Relaxed surfaces of IrNi2PdO8 (Cmm2)

Miller indices refer to the conventional cell with roughly a = 6.3 Å, b = 6.3 Å, c = 6.0 Å. A slab's termination, or an adsorbate's site, needn't be the most stable one. Unless it was free, the lattice is the bulk crystal's, which may come from another functional.

A (010) slab (3 Ir, 6 Ni, 24 O and 3 Pd atoms), relaxed in RPBE:
36
Lattice="6.124 0 0 0 6.3514 0 0 0 23.2413" pbc="T T F"
O 1.527 0 7.153
O 4.623 0 7.16
O 2.96 1.963 8.078
O 2.96 4.388 8.078
Ir 0.025 0 8.337
Ni 3.043 0 8.338
O 0.053 1.935 8.299
O 0.053 4.417 8.299
Pd 4.528 3.176 8.36
Ni 1.556 3.176 8.479
O 1.565 0 9.593
O 4.556 0 9.556
O 1.585 3.176 10.395
O 4.574 3.176 10.442
Ni 1.555 0 11.621
Pd 4.553 0 11.621
O 2.994 1.241 11.621
O 0.056 1.27 11.621
Ir 0.041 3.176 11.621
Ni 3.066 3.176 11.621
O 0.056 5.082 11.621
O 2.994 5.11 11.621
O 1.585 3.176 12.846
O 4.574 3.176 12.799
O 1.565 0 13.648
O 4.556 0 13.685
Ni 1.556 3.176 14.762
Ir 0.025 0 14.904
Ni 3.043 0 14.904
O 0.053 1.935 14.942
Pd 4.528 3.176 14.881
O 0.053 4.417 14.942
O 2.96 1.963 15.164
O 2.96 4.388 15.164
O 1.527 0 16.089
O 4.623 0 16.082

A (010) slab with OH added as an adsorbate (1 H, 3 Ir, 6 Ni, 25 O and 3 Pd atoms), relaxed in RPBE with the first 22 atoms held:
38
Lattice="6.124 0 0 0 6.3514 0 0 0 23.2413" pbc="T T F"
O 1.527 0 5.903
O 4.623 0 5.91
O 2.96 1.963 6.828
O 2.96 4.388 6.828
O 0.053 1.935 7.049
O 0.053 4.417 7.049
Ir 0.025 0 7.087
Ni 3.043 0 7.088
Pd 4.528 3.176 7.11
Ni 1.556 3.176 7.229
O 1.565 0 8.343
O 4.556 0 8.306
O 1.585 3.176 9.145
O 4.574 3.176 9.192
Ni 1.555 0 10.371
Pd 4.553 0 10.371
O 2.994 1.241 10.371
O 0.056 1.27 10.371
Ir 0.041 3.176 10.371
Ni 3.066 3.176 10.371
O 0.056 5.082 10.371
O 2.994 5.11 10.371
O 1.589 3.176 11.573
O 4.574 3.176 11.58
O 1.589 0 12.362
O 4.569 0 12.411
Ni 1.57 3.176 13.457
Ir 0.047 0 13.618
Ni 3.066 0 13.62
O 0.08 1.923 13.582
O 0.08 4.428 13.582
Pd 4.555 3.176 13.664
O 2.958 1.956 13.831
O 2.958 4.395 13.831
O 1.539 0 14.803
O 4.651 0 14.797
O 4.772 3.176 15.617
H 3.867 3.176 15.986

A (010) slab with OH added as an adsorbate (1 H, 3 Ir, 6 Ni, 25 O and 3 Pd atoms), relaxed in RPBE with the first 22 atoms held:
38
Lattice="6.124 0 0 0 6.3514 0 0 0 23.2413" pbc="T T F"
O 1.527 0 5.903
O 4.623 0 5.91
O 2.96 1.963 6.828
O 2.96 4.388 6.828
O 0.053 1.935 7.049
O 0.053 4.417 7.049
Ir 0.025 0 7.087
Ni 3.043 0 7.088
Pd 4.528 3.176 7.11
Ni 1.556 3.176 7.229
O 1.565 0 8.343
O 4.556 0 8.306
O 1.585 3.176 9.145
O 4.574 3.176 9.192
Ni 1.555 0 10.371
Pd 4.553 0 10.371
O 2.994 1.241 10.371
O 0.056 1.27 10.371
Ir 0.041 3.176 10.371
Ni 3.066 3.176 10.371
O 0.056 5.082 10.371
O 2.994 5.11 10.371
O 4.577 3.172 11.549
O 1.578 3.169 11.598
O 1.583 6.345 12.366
O 4.594 0.009 12.478
Ni 1.547 3.183 13.496
Ir 0.09 0.008 13.643
Ni 3.033 0.022 13.644
Pd 4.531 3.183 13.641
O 0.057 1.934 13.735
O 0.069 4.425 13.747
O 2.963 1.96 13.892
O 2.96 4.402 13.895
O 1.579 0.017 14.835
O 4.591 6.231 14.987
O 4.66 0.82 16.086
H 3.924 0.477 16.635

A (010) slab with O2H added as an adsorbate (1 H, 3 Ir, 6 Ni, 26 O and 3 Pd atoms), relaxed in RPBE with the first 22 atoms held:
39
Lattice="6.124 0 0 0 6.3514 0 0 0 23.2413" pbc="T T F"
O 1.527 0 5.903
O 4.623 0 5.91
O 2.96 1.963 6.828
O 2.96 4.388 6.828
O 0.053 1.935 7.049
O 0.053 4.417 7.049
Ir 0.025 0 7.087
Ni 3.043 0 7.088
Pd 4.528 3.176 7.11
Ni 1.556 3.176 7.229
O 1.565 0 8.343
O 4.556 0 8.306
O 1.585 3.176 9.145
O 4.574 3.176 9.192
Ni 1.555 0 10.371
Pd 4.553 0 10.371
O 2.994 1.241 10.371
O 0.056 1.27 10.371
Ir 0.041 3.176 10.371
Ni 3.066 3.176 10.371
O 0.056 5.082 10.371
O 2.994 5.11 10.371
O 1.577 3.171 11.585
O 4.574 3.173 11.58
O 1.6 0.061 12.344
O 4.589 0.022 12.436
Ni 1.539 3.193 13.461
Ir 0.075 0.016 13.601
Ni 3.025 0.019 13.617
O 0.068 4.453 13.647
O 0.054 1.944 13.693
Pd 4.531 3.199 13.7
O 2.922 4.42 13.818
O 2.941 1.968 13.874
O 1.545 0.017 14.794
O 4.564 6.28 14.908
H 4.538 0.689 15.531
O 4.63 3.367 15.803
O 4.423 2.333 16.493

A (010) slab with O2H added as an adsorbate (1 H, 3 Ir, 6 Ni, 26 O and 3 Pd atoms), relaxed in RPBE with the first 22 atoms held:
39
Lattice="6.124 0 0 0 6.3514 0 0 0 23.2413" pbc="T T F"
O 1.527 0 5.903
O 4.623 0 5.91
O 2.96 1.963 6.828
O 2.96 4.388 6.828
O 0.053 1.935 7.049
O 0.053 4.417 7.049
Ir 0.025 0 7.087
Ni 3.043 0 7.088
Pd 4.528 3.176 7.11
Ni 1.556 3.176 7.229
O 1.565 0 8.343
O 4.556 0 8.306
O 1.585 3.176 9.145
O 4.574 3.176 9.192
Ni 1.555 0 10.371
Pd 4.553 0 10.371
O 2.994 1.241 10.371
O 0.056 1.27 10.371
Ir 0.041 3.176 10.371
Ni 3.066 3.176 10.371
O 0.056 5.082 10.371
O 2.994 5.11 10.371
O 4.577 3.179 11.549
O 1.578 3.187 11.598
O 1.583 0.01 12.367
O 4.595 6.34 12.476
Ni 1.549 3.164 13.495
Pd 4.533 3.163 13.64
Ir 0.091 6.339 13.643
Ni 3.037 6.334 13.649
O 0.072 1.922 13.742
O 0.058 4.412 13.738
O 2.959 1.95 13.888
O 2.965 4.39 13.895
O 1.578 6.329 14.841
O 4.582 0.133 14.971
O 4.607 5.557 16.101
H 2.925 5.945 16.86
O 3.845 6.16 17.139
